Relaxed structures: Fm-3m TiN(100) on Pm-3m PrCd(100)

8 cells of TiN(100) on 5 of PrCd(100), with [010] along [012]; the film is strained by +1.7% and +1.7% in the plane and −0.4% along its normal. The learned potential PET-MAD placed the film on the substrate, for up to three pairs of terminations. DFT then relaxed up to 6 Å on each side of the interface, with the rest of the substrate held and the rest of the film rigid, and the same atoms of each slab alone.

The interface (15 Cd, 48 N, 15 Pr and 48 Ti atoms), relaxed in r2SCAN+rVV10:
126
Lattice="3.8496 7.6992 0 -7.6992 3.8496 0 0 0 36" pbc="T T F"
Cd -1.919 1.916 6.507
Cd -5.769 5.766 6.507
Cd -1.919 5.766 6.507
Cd 1.93 5.766 6.507
Cd -1.919 9.615 6.507
Pr -3.847 3.841 8.383
Pr 0.003 3.841 8.383
Pr -3.847 7.691 8.383
Pr 0.003 7.691 8.383
Pr -3.847 11.541 8.383
Cd -1.919 1.925 10.383
Cd -5.768 5.774 10.383
Cd -1.919 5.774 10.383
Cd 1.931 5.774 10.383
Cd -1.919 9.624 10.383
Pr 0.045 3.884 12.171
Pr -3.863 7.696 12.236
Pr -3.879 3.905 12.296
Pr 0.12 7.681 12.26
Pr -3.806 11.5 12.347
Cd -1.804 2.023 13.966
Cd -1.813 5.862 14.017
Cd -1.835 9.44 14.059
Cd -5.912 6.007 14.27
Cd 1.91 5.507 14.379
Pr -4.048 3.905 16.044
Pr -3.475 7.479 16.147
Pr 0.467 8.058 16.075
Pr -3.639 11.252 16.074
Pr -0.478 3.898 16.162
N -0.276 1.993 18.495
N -4.154 3.889 18.528
N -2.275 7.713 18.512
N 0.617 8.651 18.539
N -3.241 10.656 18.537
N -1.223 4.782 18.582
N 1.583 5.82 18.649
N -5.082 6.826 18.568
Ti -2.181 2.832 18.694
Ti -6.071 5.014 18.681
Ti -3.098 5.77 18.717
Ti -1.386 9.601 18.652
Ti 0.736 3.941 18.848
Ti -0.306 6.67 18.777
Ti 2.522 7.696 18.768
Ti -4.285 8.768 18.787
Ti -0.314 1.925 20.745
N -2.241 2.899 20.708
Ti -4.175 3.859 20.695
Ti -1.339 4.792 20.749
N -6.071 4.862 20.697
N -3.184 5.789 20.718
N -0.316 6.752 20.736
Ti -2.239 7.737 20.723
N 2.562 7.738 20.735
N -4.166 8.713 20.748
Ti 0.596 8.748 20.714
N -1.297 9.656 20.677
Ti -3.141 10.664 20.712
N 0.666 3.888 20.774
Ti 1.615 5.864 20.811
Ti -5.045 6.713 20.757
N -0.308 1.96 22.839
Ti -2.185 2.892 22.794
N -4.163 3.872 22.822
Ti 0.652 3.877 22.822
N -1.278 4.833 22.846
Ti -6.126 4.884 22.79
Ti -3.169 5.844 22.802
N -5.117 6.758 22.845
Ti -0.31 6.76 22.81
N -2.238 7.735 22.835
Ti 2.58 7.736 22.808
Ti -4.172 8.682 22.811
N 0.642 8.702 22.831
Ti -1.296 9.613 22.784
N -3.183 10.625 22.83
N 1.616 5.807 22.874
Ti -0.309 1.955 24.931
N -2.231 2.918 24.904
Ti -4.158 3.88 24.931
N 0.657 3.88 24.904
N -6.08 4.843 24.904
Ti -1.271 4.843 24.931
N -3.193 5.805 24.904
Ti 1.616 5.805 24.931
Ti -5.121 6.767 24.931
N -0.306 6.767 24.904
Ti -2.234 7.73 24.931
N 2.582 7.73 24.904
N -4.155 8.692 24.904
Ti 0.654 8.692 24.931
N -1.268 9.655 24.904
Ti -3.196 10.617 24.931
N -0.306 1.955 27.021
Ti -2.232 2.916 27.001
N -4.156 3.879 27.021
Ti 0.655 3.879 27.001
Ti -6.082 4.841 27.001
N -1.268 4.842 27.021
Ti -3.195 5.804 27.001
N 1.619 5.804 27.021
N -5.118 6.767 27.021
Ti -0.308 6.766 27.001
N -2.231 7.729 27.021
Ti 2.58 7.728 27.001
Ti -4.157 8.691 27.001
N 0.656 8.691 27.021
Ti -1.27 9.653 27.001
N -3.193 10.616 27.021
Ti -0.305 1.953 28.985
Ti -4.155 3.878 28.985
Ti -1.268 4.841 28.985
Ti 1.619 5.803 28.985
Ti -5.117 6.766 28.985
Ti -2.23 7.728 28.985
Ti 0.657 8.69 28.985
Ti -3.193 10.615 28.985
N -2.228 2.918 29.15
N 0.659 3.881 29.15
N -6.078 4.843 29.15
N -3.191 5.806 29.15
N -0.304 6.768 29.15
N 2.584 7.731 29.15
N -4.153 8.693 29.15
N -1.266 9.655 29.15

The strained slab of Fm-3m TiN(100) alone (48 N and 48 Ti atoms), relaxed in r2SCAN+rVV10:
96
Lattice="3.8496 7.6992 0 -7.6992 3.8496 0 0 0 24" pbc="T T F"
N -0.142 1.971 6.721
N -3.991 3.896 6.721
N -1.105 4.859 6.721
N 1.783 5.821 6.721
N -4.954 6.783 6.721
N -2.067 7.745 6.721
N 0.821 8.708 6.721
N -3.029 10.633 6.721
Ti -2.067 2.934 6.875
Ti 0.82 3.896 6.874
Ti -5.917 4.858 6.875
Ti -3.029 5.82 6.875
Ti -0.142 6.783 6.875
Ti 2.745 7.745 6.875
Ti -3.992 8.707 6.875
Ti -1.104 9.67 6.874
N -2.067 2.934 8.841
N 0.82 3.896 8.841
N -5.917 4.858 8.841
N -3.029 5.821 8.841
N -0.142 6.783 8.841
N 2.745 7.746 8.841
N -3.991 8.708 8.841
N -1.104 9.67 8.841
Ti -0.141 1.973 8.89
Ti -3.992 3.894 8.889
Ti -1.103 4.857 8.89
Ti 1.783 5.819 8.889
Ti -4.955 6.785 8.89
Ti -2.066 7.748 8.89
Ti 0.819 8.71 8.89
Ti -3.028 10.631 8.89
Ti -2.068 2.934 10.936
Ti 0.821 3.897 10.936
Ti -5.915 4.859 10.936
Ti -3.03 5.82 10.936
Ti -0.141 6.783 10.936
Ti 2.744 7.745 10.936
Ti -3.993 8.708 10.936
Ti -1.104 9.671 10.936
N -0.142 1.971 10.98
N -3.991 3.896 10.98
N -1.105 4.859 10.98
N 1.783 5.821 10.98
N -4.954 6.783 10.981
N -2.067 7.745 10.98
N 0.821 8.708 10.98
N -3.03 10.633 10.98
N -2.065 2.934 13.039
N 0.822 3.897 13.039
N -5.915 4.859 13.039
N -3.027 5.821 13.039
N -0.14 6.784 13.039
N 2.747 7.746 13.039
N -3.99 8.709 13.039
N -1.103 9.671 13.039
Ti -0.143 1.972 13.065
Ti -3.993 3.897 13.065
Ti -1.106 4.859 13.065
Ti 1.781 5.821 13.065
Ti -4.955 6.784 13.065
Ti -2.068 7.746 13.065
Ti 0.819 8.709 13.065
Ti -3.03 10.633 13.065
Ti -2.067 2.933 15.135
Ti 0.82 3.895 15.135
Ti -5.916 4.857 15.135
Ti -3.029 5.82 15.135
Ti -0.142 6.782 15.135
Ti 2.745 7.745 15.135
Ti -3.992 8.707 15.135
Ti -1.104 9.669 15.135
N -0.141 1.971 15.155
N -3.99 3.896 15.155
N -1.103 4.858 15.155
N 1.784 5.821 15.155
N -4.953 6.783 15.155
N -2.065 7.745 15.155
N 0.822 8.708 15.155
N -3.028 10.633 15.155
Ti -0.14 1.97 17.119
Ti -3.989 3.895 17.119
Ti -1.102 4.857 17.119
Ti 1.785 5.819 17.119
Ti -4.952 6.782 17.119
Ti -2.065 7.744 17.119
Ti 0.823 8.707 17.119
Ti -3.027 10.631 17.119
N -2.063 2.935 17.285
N 0.824 3.897 17.285
N -5.913 4.86 17.285
N -3.025 5.822 17.285
N -0.138 6.784 17.285
N 2.749 7.747 17.285
N -3.988 8.709 17.285
N -1.101 9.672 17.285

The interface (15 Cd, 48 N, 15 Pr and 48 Ti atoms), relaxed in r2SCAN+rVV10:
126
Lattice="3.8496 7.6992 0 -7.6992 3.8496 0 0 0 35.84" pbc="T T F"
Pr -3.85 3.844 6.858
Pr 0 3.844 6.858
Pr -3.85 7.694 6.858
Pr 0 7.694 6.858
Pr -3.85 11.544 6.858
Cd -1.923 1.922 8.658
Cd -5.773 5.771 8.658
Cd -1.923 5.772 8.658
Cd 1.927 5.772 8.658
Cd -1.923 9.621 8.658
Pr -0.001 0.002 10.72
Pr -3.85 3.852 10.72
Pr -0.001 3.852 10.72
Pr -3.85 7.701 10.72
Pr -0.001 7.701 10.72
Cd -1.918 1.976 12.66
Cd 1.771 5.653 12.789
Cd -1.691 5.944 12.858
Cd -1.809 9.008 12.947
Cd -5.861 6.517 13.042
Pr -7.459 3.799 13.795
Pr -4.088 3.985 13.86
Pr 0.122 4.497 15.581
Pr -0.22 7.685 15.675
Cd -1.414 1.626 15.751
Pr -3.457 7.024 15.759
Cd -6.215 5.524 16.099
Cd 2.719 6.161 16.061
Cd -2.022 10.204 16.124
Cd -2.854 3.878 16.435
N 0.269 4.707 18.39
N -3.549 6.688 18.391
N -0.634 7.633 18.392
N -1.63 0.883 18.538
N -6.462 5.669 18.549
Ti -1.602 5.722 18.536
Ti -5.511 7.641 18.52
N -4.526 9.566 18.541
Ti -3.53 1.827 18.607
Ti -0.653 2.741 18.583
N -5.494 2.835 18.554
Ti -7.457 3.785 18.633
N -2.62 3.768 18.625
Ti -4.605 4.721 18.617
Ti 1.293 6.671 18.588
Ti -2.584 8.652 18.57
N -3.56 1.84 20.603
Ti -5.437 2.771 20.645
N -0.671 2.807 20.6
N -7.416 3.771 20.613
Ti -2.582 3.796 20.636
N -4.53 4.745 20.61
Ti 0.273 4.718 20.593
N -1.628 5.709 20.565
Ti -6.415 5.778 20.639
Ti -3.546 6.678 20.577
N 1.251 6.658 20.592
N -5.485 7.622 20.567
Ti -0.702 7.621 20.59
N -2.596 8.585 20.589
Ti -4.529 9.459 20.63
Ti -1.685 0.921 20.654
N -1.633 0.881 22.741
Ti -3.543 1.841 22.696
N -5.489 2.814 22.733
Ti -0.655 2.771 22.696
Ti -7.43 3.768 22.697
N -2.597 3.786 22.734
Ti -4.565 4.716 22.692
N 0.285 4.739 22.712
N -6.446 5.69 22.728
Ti -1.62 5.694 22.682
N -3.55 6.653 22.708
Ti 1.29 6.667 22.689
Ti -5.492 7.638 22.686
N -0.675 7.613 22.713
Ti -2.603 8.627 22.686
N -4.521 9.548 22.727
Ti -1.634 0.884 24.817
N -3.555 1.847 24.79
Ti -5.483 2.809 24.817
N -0.668 2.809 24.79
N -7.405 3.771 24.79
Ti -2.596 3.772 24.817
N -4.518 4.734 24.79
Ti 0.291 4.734 24.817
Ti -6.446 5.696 24.817
N -1.631 5.696 24.79
Ti -3.558 6.659 24.817
N 1.257 6.659 24.79
N -5.48 7.621 24.79
Ti -0.671 7.621 24.817
N -2.593 8.584 24.79
Ti -4.521 9.546 24.817
N -1.631 0.883 26.907
Ti -3.557 1.845 26.887
N -5.481 2.808 26.907
Ti -0.67 2.808 26.887
Ti -7.407 3.77 26.887
N -2.593 3.771 26.907
Ti -4.519 4.733 26.887
N 0.294 4.733 26.907
N -6.443 5.696 26.907
Ti -1.632 5.695 26.887
N -3.556 6.658 26.907
Ti 1.255 6.657 26.887
Ti -5.482 7.62 26.887
N -0.668 7.62 26.907
Ti -2.595 8.582 26.887
N -4.518 9.545 26.907
Ti -1.63 0.882 28.871
Ti -5.48 2.807 28.871
Ti -2.593 3.77 28.871
Ti 0.295 4.732 28.871
Ti -6.442 5.694 28.871
Ti -3.555 6.657 28.871
Ti -0.668 7.619 28.871
Ti -4.518 9.544 28.871
N -3.553 1.847 29.037
N -0.666 2.81 29.037
N -7.403 3.772 29.037
N -4.516 4.735 29.037
N -1.629 5.697 29.037
N 1.259 6.66 29.037
N -5.478 7.622 29.037
N -2.591 8.584 29.037
